Relaxed structures from a DFT study of an O vacancy near the interface of amorphous HfO2 on amorphous InGaZnO4

They can include metastable forms and reference structures, such as a clean host or a free molecule. Learned potentials proposed many of the starting structures, and made any amorphous part.

A reaction's end (Ga20H2Hf40In20O159Zn20, charge +2), relaxed in HSE06:
261
Lattice="11 0 0 0 11 0 0 0 26.3517" pbc="T T T"
O 7.916 1.088 0.026
O 6.081 8.441 0.091
In 1.731 9.364 0.231
O 4.37 5.754 0.433
O 5.215 0.098 0.467
Ga 0.869 4.359 0.72
O 3.443 8.315 0.659
In 9.557 2.164 0.901
O 10.406 5.642 0.856
Zn 5.255 2.041 0.995
O 0.208 8.009 1.116
O 7.695 9.812 1.498
Zn 6.994 7.507 1.573
O 7.201 5.441 1.684
In 4.867 9.578 1.813
In 1.905 1.06 1.923
In 9.722 9.553 1.877
O 0.763 10.318 1.857
O 0.786 2.858 1.982
O 1.856 5.385 1.982
Zn 7.291 0.6 2.083
O 3.674 2.166 2.196
Ga 9.022 5.528 2.197
In 3.647 6.624 2.205
O 8.792 7.462 2.307
O 6.635 2.418 2.361
Ga 0.663 6.79 2.45
O 9.268 3.69 2.604
O 9.263 0.912 2.679
O 5.373 7.755 2.763
O 3.238 10.464 2.803
Zn 2.978 3.799 2.885
Zn 6.226 4.211 2.894
O 2.006 7.835 3.11
O 5.893 10.832 3.417
O 4.543 4.896 3.46
O 10.485 5.942 3.617
Ga 1.684 9.627 3.556
Zn 4.287 0.947 3.684
Zn 8.216 2.463 3.824
In 0.133 3.869 3.776
O 10.305 9.283 3.923
O 1.253 0.595 4.095
O 7.7 5.944 4.546
In 9.129 7.582 4.516
In 10.221 0.357 4.582
O 2.022 4.003 4.58
In 5.831 7.107 4.702
O 3.729 6.818 4.942
Ga 6.863 10.331 4.869
O 6.853 3.224 5.04
O 7.283 8.593 5.001
O 10.234 2.635 5.16
O 8.217 0.587 5.274
O 3.808 1.679 5.396
O 2.145 9.428 5.409
In 3.662 4.81 5.545
Ga 7.304 4.766 5.908
Zn 5.51 2.118 6.038
In 2.088 0.582 6.054
Ga 3.047 8 6.115
O 5.665 5.547 6.292
O 6.023 0.019 6.387
O 9.922 7.47 6.472
O 0.007 10.671 6.453
Zn 0.424 8.734 6.728
O 4.765 8.411 6.805
Ga 10.685 3.019 6.905
Ga 7.796 0.921 7.103
O 1.848 7.395 7.349
O 0.091 4.726 7.432
O 8.355 4.843 7.432
O 1.06 1.878 7.536
Ga 4.883 10.094 7.492
O 3.32 4.496 7.573
Ga 9.782 6.052 7.585
O 9.259 2.108 7.727
O 6.53 2.217 7.699
Zn 5.559 6.859 7.728
O 3.166 10.703 7.719
Zn 1.763 5.581 8.054
O 8.482 10.556 8.156
In 10.484 0.335 8.343
O 7.181 7.148 8.726
O 0.672 9.49 8.813
In 7.904 3.373 8.957
Zn 2.098 2.124 9.102
O 5.721 10.367 9.107
In 7.543 9.06 9.181
Zn 5.566 1.356 9.303
Ga 4.182 4.451 9.288
O 4.611 6.304 9.322
O 10.288 6.662 9.328
Ga 2.434 9.944 9.271
O 3.978 2.604 9.5
Ga 10.947 8.309 10.025
O 3.715 8.873 10.035
O 7.43 1.649 10.12
O 2.407 5.397 10.092
O 6.136 4.226 10.152
O 2.293 0.399 10.323
O 10.332 0.909 10.286
Ga 3.235 7.118 10.523
O 9.318 9.095 10.543
O 9.138 3.914 10.57
In 6.356 6.424 10.617
Ga 9.689 5.65 10.783
O 1.463 2.681 10.889
In 8.604 0.287 11.07
O 1.431 7.921 11.079
O 6.592 8.78 11.087
Ga 5.059 9.903 11.063
O 5.179 0.862 11.344
Zn 6.392 2.667 11.461
Ga 1.654 4.338 11.547
O 8.235 6.455 11.515
Zn 0.75 0.647 11.59
In 3.394 1.863 11.57
O 0.07 5.253 11.914
O 4.578 6.739 11.899
O 3.597 3.975 12.066
In 8.568 8.366 12.417
In 9.427 3.152 12.508
O 0.283 9.997 12.572
O 4.446 9.59 12.793
H 6.244 4.683 12.859
Ga 1.062 8.37 12.908
O 8.204 10.568 12.909
O 7.528 2.287 12.956
Ga 3.744 5.512 12.983
O 10.647 1.631 13.175
H 6.745 5.104 13.232
O 2.529 1.042 13.284
O 10.468 7.472 13.348
O 2.223 6.592 13.381
O 1.374 3.935 13.579
Zn 5.619 8.407 13.65
O 7.362 7.84 13.931
Zn 10.114 10.744 13.88
O 9.648 4.405 14.093
Hf 0.233 5.681 14.06
Zn 3.282 10.387 14.058
Hf 1.308 2.155 14.435
Hf 7.26 0.984 14.583
O 1.935 8.796 14.61
O 4.319 5.52 14.733
O 5.508 2.311 15.147
Zn 8.267 6.935 15.299
Hf 3.06 7.208 15.322
O 4.791 8.217 15.43
O 8.759 10.871 15.36
O 0.452 0.225 15.531
Hf 5.648 4.259 15.541
O 7.373 5.102 15.458
O 8.307 2.336 15.69
O 5.92 10.86 15.695
O 1.539 5.816 15.756
O 10.018 6.129 15.841
O 2.731 2.557 15.899
O 0.014 2.713 15.978
O 3.171 10.743 15.976
Hf 9.187 4.184 16.152
Hf 9.815 1.109 16.543
Hf 4.406 1.22 16.579
Hf 1.381 9.758 16.616
O 7.595 7.856 16.885
Hf 5.954 9.156 16.969
O 2.417 7.906 17.13
O 10.765 8.352 17.135
O 5.381 4.421 17.427
Hf 0.537 6.481 17.418
Hf 1.652 3.31 17.519
O 10.839 4.433 17.541
O 8.273 4.765 17.883
O 5.802 1.564 18.02
O 10.021 10.669 17.952
O 5.174 7.569 18.056
O 9.296 2.178 18.243
Hf 8.996 8.791 18.235
O 3.376 2.29 18.296
Hf 6.72 6.148 18.344
O 7.356 10.038 18.291
O 2.014 10.365 18.341
O 4.775 10.149 18.386
O 2.04 5.168 18.49
O 0.883 2.011 18.779
Hf 3.494 8.573 19.052
Hf 5.148 3.237 19.216
Hf 9.792 3.976 19.279
O 10.55 6.138 19.292
O 8.045 7.271 19.303
Hf 6.249 0.298 19.681
Hf 9.816 0.735 19.672
Hf 2.51 0.867 19.738
O 1.635 7.808 19.651
O 5.764 5.305 19.815
O 9.981 8.792 20.006
O 6.794 2.533 20.185
O 4.52 1.318 20.369
Hf 1.401 5.835 20.353
O 8.537 4.898 20.484
O 8.178 0.086 20.608
O 2.965 9.972 20.589
O 0.503 0.218 20.66
O 0.404 4.142 20.711
O 4.23 7.662 20.678
O 9.635 2.416 20.807
O 4.098 3.854 20.827
Hf 9.272 6.774 20.95
Hf 0.75 9.147 21.064
O 2.24 2.049 21.418
O 5.997 10.017 21.395
Hf 7.546 3.606 21.742
Hf 4.657 5.75 21.659
O 0.196 7.059 21.744
Hf 0.377 2.41 21.928
O 7.904 7.89 21.877
O 2.543 5.961 21.978
Hf 4.123 2.367 22.347
O 6.514 5.247 22.331
Hf 4.178 9.257 22.264
Hf 7.902 9.842 22.331
O 10.09 9.598 22.531
O 2.093 8.723 22.581
O 4.034 0.254 22.838
O 8.966 5.691 22.838
O 6.174 2.474 22.865
O 5.093 7.436 23.086
O 4.154 4.32 23.233
O 8.721 2.976 23.268
O 0.561 0.921 23.446
Hf 1.545 7 23.456
O 0.438 3.512 23.554
Hf 7.253 6.783 23.568
O 8.517 0.19 23.916
O 7.256 8.854 24.062
O 3.259 2.139 24.3
Hf 9.674 4.5 24.381
Hf 10.381 10.479 24.354
O 3.971 9.301 24.492
O 6.123 0.376 24.574
Hf 7.315 2.056 24.578
O 0.102 6.085 24.588
O 2.967 6.373 24.69
Hf 4.133 0.271 24.873
O 5.902 5.912 24.901
O 0.63 8.687 24.875
Hf 1.205 2.088 25.021
Hf 3.986 4.396 25.198
O 8.517 6.395 25.233
Hf 4.581 7.464 25.331
O 8.22 3.666 25.605
O 5.556 3.117 25.742
Hf 10.171 7.342 25.846
O 9.301 9.293 25.837
Hf 7.275 10.071 25.77
O 10.809 0.813 25.919
O 10.726 3.353 25.931
O 2.25 3.723 26.004
O 2.39 0.419 26.116
Zn 6.817 4.847 26.248
